Relaxed point defects in Pb5Ti3Zr2O15 (Cmm2)

Each is one defect in a periodic cell, named by the atoms that it adds and removes. Nearby atoms may have rearranged, and its site needn't be the most stable one. Unless it was free, the lattice is the bulk crystal's, which may come from another functional.

O in place of one Pb atom (O61Pb19Ti12Zr8, charge -4), loosely relaxed in r2SCAN:
100
Lattice="-5.6129 0 -8.6532 5.6129 0 -8.6532 -2.8065 -14.0302 0" pbc="T T T"
O -1.3 -9.738 -15.827
O -1.385 -6.993 -15.825
O -1.475 -4.259 -15.8
Zr 0.005 -2.808 -15.474
Zr -2.914 -10.981 -15.409
O 0.055 -8.342 -13.607
O -2.801 -5.567 -13.63
O 0.021 -2.836 -13.491
O -2.527 -11.557 -13.426
Pb -2.744 -13.929 -13.071
Pb -0.112 -11.29 -13.086
Pb -0.049 -5.677 -13.07
Pb -2.801 -2.87 -13.027
O -1.394 -6.957 -11.582
O -4.214 -12.706 -11.453
O -1.265 -9.851 -11.458
O 1.38 -6.961 -11.518
O -4.301 -6.933 -11.467
O -1.452 -4.27 -11.505
O 1.446 -4.255 -11.498
O -4.114 -4.23 -11.474
O -1.338 -12.721 -11.368
O 1.385 -9.703 -11.366
O -1.481 -1.396 -11.441
O 1.495 -1.4 -11.449
O -4.344 -9.837 -11.327
Ti -0.074 -8.366 -11.251
Zr -2.801 -11.135 -11.153
Ti -5.528 -8.382 -11.18
Ti -2.806 -5.737 -11.206
Ti -5.6 -14.024 -11.072
Ti 2.768 -5.638 -11.097
Zr -0.014 -2.823 -11.121
Ti 2.83 -0.019 -11.029
O -0.228 -8.2 -9.483
O -5.643 -8.288 -9.377
O -2.794 -5.782 -9.41
O -5.632 -14.01 -9.293
O 2.745 -5.675 -9.309
O 2.86 -0.043 -9.261
O -2.702 -11.179 -9.142
O -5.622 -2.8 -9.15
O 0.001 -2.782 -9.138
Pb -0.036 -11.144 -8.867
Pb 2.985 -8.271 -8.923
Pb -5.554 -5.723 -8.754
Pb -2.786 -13.991 -8.689
Pb -5.672 -11.166 -8.707
Pb -2.663 -8.244 -8.72
Pb -0.015 -5.861 -8.693
Pb -2.793 -2.782 -8.698
Pb 2.825 -2.829 -8.691
O 1.446 -9.698 -7.889
O -1.375 -12.69 -7.178
O -4.253 -6.964 -7.15
O -1.496 -6.94 -7.174
O -4.165 -4.265 -7.21
O 1.479 -1.371 -7.159
O -1.419 -1.317 -7.163
O -6.959 -12.619 -7.141
O -4.222 -12.62 -7.147
O 1.359 -12.558 -7.142
O -4.206 -9.696 -7.084
O 1.398 -7.057 -7.08
O 1.457 -4.297 -7.121
O -1.508 -4.211 -7.136
O -4.118 -1.36 -7.14
O 4.187 -1.331 -7.128
O -1.114 -9.81 -7.015
Ti -5.61 -13.97 -6.77
Ti 0.029 -13.995 -6.779
Zr -2.752 -11.141 -6.808
Ti -2.8 -5.628 -6.751
Zr 0.013 -2.835 -6.816
Ti -5.588 -8.361 -6.702
Ti 2.811 -5.668 -6.728
Ti 0.436 -8.661 -6.499
O 1.566 -9.719 -5.52
O 0.006 -13.988 -5.014
O -5.647 -13.948 -4.995
O -2.788 -5.632 -4.973
O -2.744 -11.235 -4.823
O -0.251 -8.147 -4.812
O 0.002 -2.765 -4.834
Pb -0.015 -5.799 -4.459
Pb 0.001 -11.233 -4.355
Pb -2.696 -8.312 -4.421
Pb -2.809 -2.83 -4.357
Pb 0.041 -0.019 -4.372
O -1.426 -1.355 -2.859
O -4.246 -12.679 -2.797
O -1.367 -12.708 -2.804
O -1.375 -9.718 -2.82
O -1.478 -6.97 -2.788
O -1.494 -4.235 -2.796
O 1.444 -1.351 -2.84
Zr -2.823 -11.169 -2.522
Zr 0.016 -2.851 -2.475
O -2.605 -11.351 -0.545
Pb -2.745 -13.845 -0.053

O in place of one Pb atom (O61Pb19Ti12Zr8, charge +1, atomic moments summing to 0.9 μB), loosely relaxed in r2SCAN:
100
Lattice="-5.6129 0 -8.6532 5.6129 0 -8.6532 -2.8065 -14.0302 0" pbc="T T T"
O -0.002 -0.449 -16.38
O -1.385 -9.664 -15.821
O -1.386 -6.945 -15.832
O -1.597 -4.215 -15.727
Zr -2.806 -11.26 -15.488
Zr 0.004 -3.116 -15.496
O -0.001 -8.336 -13.65
O -2.85 -5.73 -13.624
O -2.8 -11.228 -13.473
O -0.001 -2.717 -13.54
Pb -2.814 -8.394 -13.078
Pb -2.879 -2.676 -13.073
Pb -2.808 -14.024 -13.022
Pb -0.026 -11.274 -13.047
Pb -0.002 -5.757 -13.047
O -4.255 -12.684 -11.477
O -1.353 -12.684 -11.481
O -4.262 -9.757 -11.472
O -1.345 -9.76 -11.48
O 1.356 -9.759 -11.47
O -4.221 -7.019 -11.515
O -1.398 -7.024 -11.532
O 1.399 -7.016 -11.524
O -4.179 -4.273 -11.493
O -1.468 -4.283 -11.515
O 1.458 -4.282 -11.523
O -1.467 -1.353 -11.45
O 1.461 -1.35 -11.445
Ti -2.817 -5.645 -11.171
Ti 2.814 -5.63 -11.164
Zr -0.001 -2.833 -11.223
Zr -2.806 -11.199 -11.134
Ti -5.617 -8.397 -11.142
Ti 0.008 -8.404 -11.112
Ti -5.625 -14.024 -10.973
Ti 0.015 -14.026 -10.976
O -5.611 -8.305 -9.354
O -2.812 -5.669 -9.384
O 2.813 -5.597 -9.38
O -0.003 -8.367 -9.343
O -5.523 -13.96 -9.221
O -0.091 -13.959 -9.223
O -0.031 -2.874 -9.203
O -2.8 -11.321 -9.145
O 2.818 -11.108 -9.127
O -5.637 -2.965 -9.069
Pb -5.612 -5.868 -8.88
Pb -2.625 -3.032 -8.851
Pb -2.791 -13.909 -8.845
Pb -5.695 -11.157 -8.753
Pb -2.785 -8.33 -8.757
Pb 0.014 -5.724 -8.766
Pb 2.673 -3.043 -8.847
Pb 0.077 -11.151 -8.749
Pb 2.785 -8.41 -8.739
O -4.509 -1.151 -7.314
O 4.509 -1.149 -7.304
O -4.292 -9.75 -7.16
O -1.32 -9.775 -7.16
O 1.377 -9.7 -7.167
O -1.405 -7.066 -7.201
O -4.194 -7.013 -7.216
O 1.389 -7.019 -7.172
O -1.419 -4.351 -7.202
O 1.411 -4.329 -7.204
O -1.625 -1.511 -7.196
O 1.591 -1.483 -7.201
O -4.147 -12.72 -7.109
O -1.456 -12.705 -7.111
O -6.813 -12.498 -7.085
O 1.216 -12.513 -7.076
O -4.057 -4.281 -7.086
Ti -5.526 -13.921 -6.884
Ti -0.084 -13.916 -6.883
Zr -2.813 -11.139 -6.777
Ti -5.631 -8.374 -6.763
Zr 0.004 -2.806 -6.837
Ti 0.017 -8.401 -6.743
Ti -2.756 -5.718 -6.738
Ti 2.757 -5.702 -6.73
O -2.846 -0.094 -5.121
O 2.837 -0.097 -5.119
O 0.002 -8.37 -4.977
O -2.762 -5.747 -4.98
O 0 -2.737 -4.858
O -2.8 -11.221 -4.802
Pb 0.03 -11.278 -4.398
Pb -2.799 -8.392 -4.379
Pb 0.001 -5.643 -4.403
Pb -2.728 -2.673 -4.422
Pb 0.006 -0.001 -4.349
O -1.394 -7.01 -2.85
O -1.444 -4.262 -2.855
O -4.277 -12.673 -2.829
O -1.332 -12.673 -2.828
O -1.347 -9.761 -2.811
O -1.462 -1.368 -2.789
O 1.46 -1.367 -2.781
Zr -2.806 -11.235 -2.451
Zr 0.002 -2.815 -2.373

O in place of one Pb atom (O61Pb19Ti12Zr8, charge -1, atomic moments summing to 0.9 μB), loosely relaxed in r2SCAN:
100
Lattice="-5.6129 0 -8.6532 5.6129 0 -8.6532 -2.8065 -14.0302 0" pbc="T T T"
O -1.396 -7.06 -15.861
O -1.328 -9.76 -15.822
O -1.47 -4.345 -15.726
O -1.19 -1.146 -15.726
Zr -2.776 -11.198 -15.473
Zr -0.101 -2.848 -15.533
O 0.015 -8.349 -13.664
O -2.819 -5.734 -13.656
O -2.794 -11.248 -13.491
O 0.025 -2.794 -13.515
Pb -2.804 -8.326 -13.09
Pb 0.008 -5.661 -13.09
Pb -0.014 -0.124 -13.129
Pb 0.016 -11.273 -13.036
Pb -2.784 -2.877 -12.998
O 1.412 -7.025 -11.554
O -4.235 -12.688 -11.497
O -1.315 -12.672 -11.472
O -4.249 -9.751 -11.498
O -1.334 -9.757 -11.515
O 1.357 -9.767 -11.515
O -4.211 -7.015 -11.541
O -1.404 -7.02 -11.54
O -4.153 -4.276 -11.524
O -1.446 -4.283 -11.488
O 1.453 -4.317 -11.499
O -1.421 -1.391 -11.526
O 1.457 -1.374 -11.478
Zr -2.793 -11.212 -11.178
Ti -2.81 -0.009 -11.2
Ti -5.605 -8.396 -11.147
Ti 0.011 -8.389 -11.15
Ti -2.808 -5.665 -11.125
Ti 2.814 -5.658 -11.092
Zr 0.061 -2.855 -11.074
Ti 2.771 -0.03 -10.975
O -5.624 -8.359 -9.379
O 0.006 -8.323 -9.383
O -2.829 -5.703 -9.366
O -2.737 -0.016 -9.412
O 2.802 -5.795 -9.333
O -0.036 -13.995 -9.217
O -2.797 -11.275 -9.181
O 2.877 -11.224 -9.18
O -5.548 -2.818 -9.154
O 0.017 -2.744 -9.114
Pb -0.3 0.001 -8.92
Pb 2.823 -8.337 -8.767
Pb 0.061 -5.755 -8.752
Pb -5.626 -11.181 -8.74
Pb 0.001 -11.248 -8.743
Pb -2.793 -8.343 -8.749
Pb -5.675 -5.701 -8.726
Pb -2.88 -2.85 -8.733
O -1.498 -1.412 -7.281
O -6.927 -12.683 -7.175
O -4.188 -12.737 -7.214
O 1.42 -12.631 -7.233
O -4.281 -9.774 -7.194
O -1.412 -9.666 -7.191
O 1.436 -7.12 -7.238
O -4.201 -7.042 -7.211
O -1.373 -6.975 -7.221
O -4.18 -4.305 -7.178
O -1.516 -4.257 -7.167
O -4.117 -1.417 -7.19
O -1.156 -12.441 -7.095
O 1.311 -9.807 -7.139
O 1.283 -4.508 -7.043
Zr -0.014 -2.912 -6.892
O 1.994 -1.878 -6.863
Ti 0.1 -13.976 -6.795
Zr -2.783 -11.225 -6.839
Ti -5.605 -8.388 -6.777
Ti 0.007 -8.4 -6.792
Ti -2.821 -5.649 -6.806
Ti 2.781 -5.63 -6.786
O 1.02 -0.849 -6.798
Ti -2.801 -0.062 -6.796
O 0.15 -13.946 -5.02
O 0.004 -8.331 -5.022
O -2.813 -5.697 -5.039
O -2.715 -0.078 -5.023
O -0.105 -2.778 -4.887
O -2.833 -11.254 -4.848
Pb 0.001 -11.269 -4.464
Pb 0 -5.683 -4.452
Pb -2.797 -8.337 -4.435
Pb -2.821 -2.809 -4.445
Pb -0.138 -0.074 -4.369
O -1.345 -12.68 -2.897
O -1.34 -9.759 -2.874
O -1.41 -7.027 -2.891
O 1.448 -1.392 -2.93
O -4.253 -12.699 -2.812
O -1.451 -4.313 -2.834
O -1.442 -1.35 -2.811
Zr -2.792 -11.209 -2.504
Zr -0.049 -2.855 -2.46
Pb 0.007 -0.024 -0.077

O in place of one Pb atom (O61Pb19Ti12Zr8, charge -3, atomic moments summing to 0.9 μB), loosely relaxed in r2SCAN:
100
Lattice="-5.6129 0 -8.6532 5.6129 0 -8.6532 -2.8065 -14.0302 0" pbc="T T T"
O -1.305 -9.74 -15.816
O -1.38 -7.001 -15.823
O -1.452 -4.275 -15.8
Zr 0.014 -2.823 -15.462
Zr -2.863 -11.058 -15.43
O 0.065 -8.341 -13.601
O -2.795 -5.563 -13.626
O 0.028 -2.836 -13.482
O -2.567 -11.492 -13.439
Pb -2.752 -13.944 -13.053
Pb -0.093 -11.271 -13.058
Pb -0.045 -5.684 -13.057
Pb -2.793 -2.881 -13.022
O -4.221 -12.693 -11.459
O -1.381 -6.96 -11.538
O 1.392 -6.962 -11.515
O -1.445 -4.272 -11.491
O 1.465 -4.257 -11.492
O -4.108 -4.23 -11.464
O 1.494 -1.391 -11.46
O -1.343 -12.71 -11.396
O -1.248 -9.851 -11.428
O -4.324 -9.804 -11.417
O 1.401 -9.696 -11.396
O -4.3 -6.924 -11.438
O -1.463 -1.383 -11.449
Zr -2.813 -11.123 -11.172
Ti -5.538 -8.375 -11.171
Ti -0.069 -8.368 -11.21
Ti -2.797 -5.738 -11.173
Ti -5.592 -14.029 -11.066
Ti 2.79 -5.643 -11.091
Zr -0.002 -2.824 -11.124
Ti 2.827 -0.012 -11.039
O -5.641 -8.322 -9.374
O -0.17 -8.217 -9.438
O -2.776 -5.766 -9.376
O -5.612 -14.02 -9.29
O 2.764 -5.685 -9.308
O 2.849 -0.028 -9.271
O 2.983 -11.308 -9.166
O -2.722 -11.18 -9.156
O -5.6 -2.806 -9.138
O 0.012 -2.775 -9.138
Pb 3 -8.254 -8.873
Pb -0.091 -11.199 -8.841
Pb -2.797 -14.011 -8.706
Pb -5.663 -11.165 -8.716
Pb -2.679 -8.292 -8.724
Pb 0.004 -5.815 -8.737
Pb -5.53 -5.712 -8.739
Pb -2.79 -2.806 -8.702
Pb 2.825 -2.827 -8.688
O 1.421 -9.694 -7.791
O -1.349 -12.653 -7.193
O -4.221 -12.643 -7.152
O 1.376 -12.595 -7.151
O -4.22 -6.99 -7.155
O -1.418 -6.998 -7.16
O -4.138 -4.276 -7.187
O 1.468 -1.351 -7.157
O -1.425 -1.341 -7.156
O -6.951 -12.634 -7.146
O -1.219 -9.754 -7.082
O -4.229 -9.716 -7.095
O 1.381 -7.012 -7.107
O -1.469 -4.253 -7.144
O 1.488 -4.269 -7.129
O -4.127 -1.362 -7.146
O 4.184 -1.345 -7.131
Ti -5.606 -13.993 -6.765
Ti 0.028 -14.002 -6.777
Zr -2.784 -11.159 -6.8
Ti -2.775 -5.652 -6.758
Zr 0.02 -2.837 -6.811
Ti -5.588 -8.37 -6.697
Ti 2.814 -5.66 -6.724
Ti 0.182 -8.461 -6.574
O 1.433 -9.707 -5.777
O -5.635 -13.964 -4.993
O -0.005 -13.971 -5.013
O -2.77 -5.65 -4.99
O -0.242 -8.127 -4.851
O -2.739 -11.245 -4.819
O 0.015 -2.776 -4.827
Pb -0.041 -11.257 -4.365
Pb -2.777 -8.323 -4.379
Pb 0.006 -5.725 -4.406
Pb -2.809 -2.825 -4.356
Pb 0.039 -0.014 -4.366
O -4.245 -12.669 -2.794
O -1.358 -12.691 -2.798
O -1.362 -9.73 -2.834
O -1.468 -6.987 -2.79
O -1.466 -4.251 -2.801
O -1.424 -1.355 -2.846
O 1.45 -1.345 -2.831
Zr -2.818 -11.168 -2.49
Zr 0.025 -2.84 -2.463
Pb -2.759 -13.902 -0.045

Zr in place of one O atom (O59Pb20Ti12Zr9, charge +2), loosely relaxed in r2SCAN:
100
Lattice="-5.6129 0 -8.6532 5.6129 0 -8.6532 -2.8065 -14.0302 0" pbc="T T T"
O -1.454 -4.204 -15.977
O -1.364 -9.756 -15.933
Zr 0.014 -2.814 -15.475
Zr -2.777 -11.209 -15.436
Zr -2.517 -8.045 -15.212
O -2.455 -6.134 -14.237
O -0.52 -8.107 -14.118
O -0.068 -2.732 -13.491
O -2.696 -11.266 -13.424
Pb -0.231 -5.831 -13.27
Pb -0.047 -11.264 -13.062
Pb -2.805 -2.731 -13.077
Pb -0.008 -0.045 -13.082
Pb -2.866 -8.501 -12.525
O -1.281 -12.649 -11.471
O 1.296 -9.76 -11.507
O 1.372 -7.032 -11.503
O -4.127 -4.302 -11.526
O -1.48 -4.326 -11.546
O 1.476 -4.2 -11.532
O -1.509 -1.402 -11.501
O 1.415 -1.343 -11.474
O -4.235 -12.72 -11.444
O -1.358 -9.745 -11.356
O -4.22 -6.997 -11.375
O -1.424 -7.024 -11.418
O -4.276 -9.815 -11.322
Ti 2.714 -5.532 -11.247
Zr -0.043 -2.842 -11.162
Zr -2.784 -11.326 -11.07
Ti -5.61 -8.39 -11.062
Ti -2.821 -0.019 -11.077
Ti 2.824 -0.011 -11.111
Ti 0.046 -8.375 -11.005
Ti -2.805 -5.599 -10.99
Pb 2.975 -8.042 -9.444
O 2.661 -5.624 -9.387
O 0.038 -14.023 -9.327
O -5.596 -8.366 -9.268
O 0.023 -8.357 -9.252
O -2.82 -0.018 -9.302
O -2.787 -5.58 -9.24
O -0.099 -2.808 -9.174
O -5.58 -2.744 -9.166
O -2.717 -11.311 -9.102
O 2.724 -11.294 -9.129
Pb -5.518 -5.644 -8.777
Pb 2.821 -2.542 -8.822
Pb -5.585 -11.345 -8.739
Pb 0.028 -11.324 -8.721
Pb -2.543 -8.416 -8.706
Pb -0.124 -5.615 -8.741
Pb -2.792 -2.758 -8.712
Pb -0.012 -0.022 -8.706
Ti 2.763 -5.461 -7.304
O -6.926 -12.664 -7.154
O -4.214 -9.873 -7.183
O -4.188 -6.991 -7.192
O 1.265 -6.946 -7.181
O 1.342 -4.243 -7.207
O -1.474 -1.363 -7.154
O 1.453 -1.352 -7.167
O 4.156 -1.343 -7.177
O -4.215 -12.706 -7.124
O -1.318 -12.696 -7.147
O 1.352 -12.644 -7.092
O -1.282 -9.76 -7.131
Ti -5.421 -8.422 -7.133
O -1.466 -7.019 -7.138
O -4.197 -4.32 -7.088
O -1.498 -4.268 -7.076
O -4.157 -1.353 -7.124
O 1.515 -9.609 -6.859
Zr -2.74 -11.244 -6.776
Zr -0.019 -2.798 -6.784
Ti -5.603 -14.024 -6.723
Ti 0.025 -14.023 -6.718
Ti 0.056 -8.332 -6.663
Ti -2.792 -5.632 -6.696
O -0.13 -8.274 -4.855
O -2.728 -5.74 -4.898
O -2.813 -0.007 -4.945
O 2.811 -0.013 -4.943
O -2.699 -11.223 -4.788
O -0.005 -2.808 -4.805
Pb -2.793 -14.021 -4.394
Pb -0.039 -11.288 -4.367
Pb -2.677 -8.349 -4.447
Pb -0.021 -5.672 -4.417
Pb -2.824 -2.701 -4.438
O -4.226 -12.697 -2.863
O -1.433 -4.33 -2.853
O -1.337 -12.649 -2.802
O -1.358 -9.743 -2.752
O -1.479 -1.414 -2.829
O 1.426 -1.359 -2.846
O -1.468 -7.066 -2.686
Zr -2.835 -11.202 -2.453
Zr 0.011 -2.849 -2.491
Pb -2.761 -14.02 -0.083

Zr in place of one O atom (O59Pb20Ti12Zr9, charge +4), loosely relaxed in r2SCAN:
100
Lattice="-5.6129 0 -8.6532 5.6129 0 -8.6532 -2.8065 -14.0302 0" pbc="T T T"
O -1.469 -9.657 -15.958
O -1.429 -4.224 -15.936
Zr -2.807 -11.263 -15.467
Zr 0.029 -2.791 -15.457
Zr -2.549 -8.099 -15.113
O -0.552 -8.051 -14.228
O -2.472 -6.129 -14.236
O -2.67 -11.231 -13.451
O -0.055 -2.74 -13.481
Pb -0.203 -5.808 -13.249
Pb -0.065 -11.28 -13.093
Pb -2.798 -2.728 -13.066
Pb -0.011 -0.058 -13.074
Pb -2.876 -8.461 -12.419
O -4.241 -12.707 -11.47
O -1.291 -12.638 -11.455
O 1.288 -9.752 -11.519
O 1.384 -7.031 -11.491
O -4.134 -4.311 -11.5
O -1.478 -4.319 -11.549
O 1.477 -4.222 -11.513
O -1.499 -1.397 -11.49
O 1.417 -1.348 -11.47
O -1.406 -7.009 -11.378
O -4.306 -9.799 -11.314
O -1.373 -9.727 -11.307
O -4.231 -6.999 -11.326
Ti 2.727 -5.547 -11.183
Zr -0.032 -2.842 -11.153
Ti 2.826 -0.016 -11.151
Zr -2.794 -11.322 -11.078
Ti -2.818 -0.013 -11.092
Ti -5.641 -8.383 -11.028
Ti 0.058 -8.382 -10.982
Ti -2.796 -5.576 -10.981
Pb 2.942 -8.12 -9.401
O -5.605 -14 -9.305
O 0.043 -14.011 -9.348
O 2.702 -5.622 -9.343
O -5.63 -8.354 -9.231
O 0.041 -8.384 -9.224
O -2.791 -5.547 -9.225
O -5.581 -2.803 -9.165
O -0.086 -2.811 -9.16
O -2.798 -11.301 -9.101
O 2.663 -11.278 -9.134
Pb 2.833 -2.495 -8.862
Pb 0.03 -11.462 -8.827
Pb -5.56 -11.446 -8.788
Pb -2.511 -8.417 -8.757
Pb -0.096 -5.614 -8.764
Pb -5.457 -5.533 -8.836
Pb -2.76 -2.749 -8.724
Pb -0.03 -0.037 -8.72
Ti 2.791 -5.409 -7.266
Ti -5.379 -8.428 -7.209
O 1.407 -7.059 -7.227
O -4.161 -7.015 -7.226
O -1.39 -6.998 -7.19
O 1.338 -4.294 -7.163
O 1.47 -1.376 -7.169
O 4.169 -1.336 -7.187
O -4.237 -12.692 -7.119
O -1.339 -12.717 -7.15
O -6.924 -12.645 -7.15
O 1.317 -12.634 -7.094
O -4.254 -9.85 -7.096
O -1.302 -9.753 -7.133
O -4.19 -4.313 -7.1
O -1.487 -4.258 -7.093
O -1.463 -1.35 -7.126
O -4.155 -1.334 -7.133
Zr -2.744 -11.261 -6.776
Zr -0.017 -2.795 -6.775
Ti -5.599 -14.028 -6.694
O 1.522 -9.583 -6.745
Ti -0.016 -8.38 -6.72
Ti -2.784 -5.617 -6.738
Ti 2.813 -0.012 -6.706
O -2.723 -5.742 -4.954
O -5.632 -14.01 -4.918
O -0.134 -8.256 -4.933
O 2.796 -0.027 -4.934
O -2.692 -11.237 -4.794
O 0.002 -2.811 -4.798
Pb -2.784 -14.015 -4.394
Pb -0.035 -11.269 -4.381
Pb -2.705 -8.33 -4.44
Pb -0.055 -5.678 -4.426
Pb -2.819 -2.766 -4.423
O -4.233 -12.691 -2.866
O -1.442 -4.328 -2.853
O -1.335 -12.637 -2.792
O -1.482 -1.418 -2.821
O 1.428 -1.352 -2.822
O -1.374 -9.718 -2.745
O -1.448 -7.051 -2.727
Zr -2.842 -11.204 -2.474
Zr 0.012 -2.843 -2.51
Pb 0.066 -0.026 -0.111

Zr in place of one O atom (O59Pb20Ti12Zr9, charge +6), loosely relaxed in r2SCAN:
100
Lattice="-5.6129 0 -8.6532 5.6129 0 -8.6532 -2.8065 -14.0302 0" pbc="T T T"
O -1.343 -6.985 -16.016
O -1.395 -9.8 -15.84
Zr -2.835 -11.265 -15.418
Zr -0.054 -2.79 -15.435
O -1.403 -4.552 -15.22
Zr 0.158 -5.969 -15.028
O 0.146 -7.954 -14.108
O -2.787 -11.078 -13.434
O -0.016 -2.706 -13.421
Pb -0.01 -11.293 -13.054
Pb -2.846 -8.542 -13.069
Pb -0.001 -0.059 -13.057
Pb -2.791 -2.683 -13.049
Pb -0.054 -5.566 -12.335
O -1.351 -12.636 -11.492
O -4.232 -9.703 -11.496
O 1.311 -9.703 -11.477
O -4.306 -12.626 -11.432
O -1.377 -9.667 -11.449
O -4.227 -6.945 -11.361
O -4.197 -4.336 -11.442
O -1.485 -1.335 -11.447
O 1.427 -1.33 -11.427
O 1.402 -7.004 -11.319
O 1.415 -4.289 -11.275
O -1.541 -4.215 -11.326
Ti -5.666 -8.503 -11.179
O -1.413 -6.959 -11.216
Ti -5.654 -14.019 -11.074
Ti -0.001 -14 -11.095
Zr -2.812 -11.241 -11.119
Ti 2.83 -5.631 -11.032
Zr -0.019 -2.704 -11.039
Ti -0.012 -8.449 -10.929
Ti -2.834 -5.622 -10.894
Pb -5.516 -5.889 -9.46
O -5.71 -8.424 -9.36
O -5.645 -14.029 -9.28
O 2.81 -0.022 -9.301
O 0.023 -8.452 -9.169
O 2.91 -5.533 -9.209
O -2.743 -11.205 -9.126
O 2.743 -11.191 -9.134
O -2.798 -5.524 -9.14
O -5.834 -2.836 -9.119
O -0.1 -2.758 -9.066
Pb 2.813 -2.472 -8.887
Pb -5.624 -11.517 -8.816
Pb -2.663 -8.584 -8.836
Pb 2.705 -8.617 -8.821
Pb -2.826 -14.021 -8.671
Pb -0.013 -11.342 -8.698
Pb -0.041 -5.656 -8.693
Pb -2.77 -2.654 -8.729
O -4.243 -7.024 -7.623
Ti 2.781 -5.634 -7.349
O -4.212 -9.799 -7.233
Ti -5.608 -8.622 -7.2
O -1.352 -7.009 -7.15
O -6.979 -12.689 -7.136
O -4.274 -12.689 -7.122
O -1.344 -12.669 -7.099
O 1.346 -12.716 -7.081
O 1.379 -9.736 -7.078
O 1.492 -6.977 -7.114
O -4.353 -4.385 -7.143
O -1.479 -4.27 -7.051
O 1.505 -4.282 -7.104
O -4.21 -1.383 -7.109
O -1.5 -1.387 -7.088
O 4.058 -1.424 -7.111
O 1.396 -1.314 -7.118
O -1.348 -9.736 -7.04
Ti -2.693 -5.679 -7.015
Zr 0.026 -2.808 -6.754
Zr -2.79 -11.246 -6.747
Ti 0.023 -8.438 -6.704
Ti -2.823 -0.018 -6.696
Ti 2.773 -0.009 -6.667
O -3.328 -5.919 -5.321
O 0.081 -8.312 -4.923
O 2.764 -0.058 -4.89
O -2.848 -0.03 -4.919
O -2.864 -11.248 -4.776
O -0.028 -2.787 -4.771
Pb -3.028 -8.285 -4.533
Pb -2.805 -2.695 -4.453
Pb -0.04 -11.297 -4.397
Pb -0.025 -5.712 -4.406
Pb -0.012 -0.014 -4.389
O -1.528 -4.324 -2.906
O -4.29 -12.656 -2.822
O -1.395 -12.672 -2.788
O -1.347 -9.788 -2.845
O -1.428 -6.965 -2.837
O -1.508 -1.391 -2.811
O 1.424 -1.386 -2.751
Zr -2.845 -11.205 -2.498
Zr -0.024 -2.822 -2.473
Pb -0.007 -0.003 -0.067

Zr in place of one O atom (O59Pb20Ti12Zr9, charge -2), loosely relaxed in r2SCAN:
100
Lattice="-5.6129 0 -8.6532 5.6129 0 -8.6532 -2.8065 -14.0302 0" pbc="T T T"
O -1.33 -9.861 -15.886
O -1.479 -7.237 -15.908
Zr -0.04 -2.771 -15.622
Zr -2.817 -11.198 -15.459
Zr -0.204 -5.705 -15.17
O -2.161 -5.415 -14.064
O -0.099 -8.462 -13.571
O -0.196 -2.951 -13.589
O -2.761 -11.201 -13.481
Pb -2.582 -3.114 -13.388
Pb -2.821 -14.017 -13.08
Pb -0.01 -11.202 -13.055
Pb -2.707 -8.33 -13.064
Pb 0.177 -5.672 -12.416
O -4.243 -9.749 -11.553
O -4.146 -7.001 -11.575
O 1.381 -1.302 -11.554
O -4.236 -12.661 -11.542
O -1.34 -12.632 -11.509
O -1.387 -9.739 -11.467
O -4.14 -4.313 -11.502
O -1.446 -1.349 -11.543
O 1.291 -9.825 -11.437
O 1.488 -7.144 -11.289
O -1.41 -7.026 -11.34
O -1.448 -4.305 -11.329
O 1.5 -4.19 -11.319
Ti -5.565 -8.4 -11.16
Ti 0.007 -14.022 -11.111
Zr -2.812 -11.204 -11.138
Zr -0.009 -2.752 -11.067
Ti -2.798 -0.029 -11.137
Ti 0.001 -8.456 -11.007
Ti -2.852 -5.64 -10.951
O 0.02 -13.949 -9.35
O -5.52 -8.351 -9.402
O -2.74 -0.03 -9.366
Pb -5.959 -5.478 -9.277
O 2.771 -11.266 -9.177
O -2.818 -11.225 -9.158
O -0.026 -8.462 -9.246
O -2.911 -5.679 -9.197
O 2.659 -5.643 -9.194
O -5.645 -2.881 -9.204
O -0.166 -2.708 -9.118
Pb 2.72 -8.441 -8.754
Pb -2.844 -13.994 -8.718
Pb -5.616 -11.198 -8.736
Pb -0.025 -11.232 -8.731
Pb -2.874 -8.329 -8.677
Pb -2.74 -2.767 -8.718
Pb -0.092 -5.665 -8.648
Pb 2.885 -2.853 -8.603
O -7.027 -12.7 -7.219
O -1.4 -12.673 -7.183
O -4.293 -12.646 -7.187
O 1.287 -12.567 -7.188
O -4.265 -9.795 -7.201
O 1.37 -9.736 -7.153
O 1.365 -7.056 -7.199
O -1.387 -7.007 -7.163
Ti 2.786 -5.593 -7.184
O -4.136 -1.379 -7.21
O -1.451 -1.307 -7.161
O 4.255 -1.152 -7.168
O -1.353 -9.767 -7.122
O 1.247 -4.338 -7.109
O -1.534 -4.21 -7.137
O 1.492 -1.386 -7.131
O -4.154 -7.113 -6.914
O -4.186 -4.283 -6.898
Ti -5.647 -14.017 -6.779
Ti -0.006 -14.002 -6.756
Zr -2.818 -11.192 -6.802
Ti -0.007 -8.374 -6.777
Zr -0.027 -2.794 -6.79
Ti -5.639 -8.445 -6.719
Ti -2.854 -5.647 -6.684
O -5.653 -13.99 -5.014
O -0.01 -13.94 -4.988
O -0.014 -8.311 -4.997
O -2.694 -5.73 -4.887
O -2.817 -11.228 -4.817
O -0.041 -2.722 -4.82
Pb -0.04 -5.729 -4.512
Pb -2.803 -14.018 -4.422
Pb -0.006 -11.262 -4.422
Pb -2.812 -8.296 -4.4
Pb -2.817 -2.791 -4.435
O -1.484 -4.148 -3.07
O -4.223 -12.695 -2.861
O -1.311 -12.615 -2.856
O -1.364 -7.047 -2.948
O -1.481 -1.358 -2.885
O -1.35 -9.735 -2.828
O 1.369 -1.257 -2.795
Zr 0.061 -2.79 -2.594
Zr -2.794 -11.198 -2.512
Ti -2.581 -5.586 -2.392
Pb -2.854 -13.918 -0.13
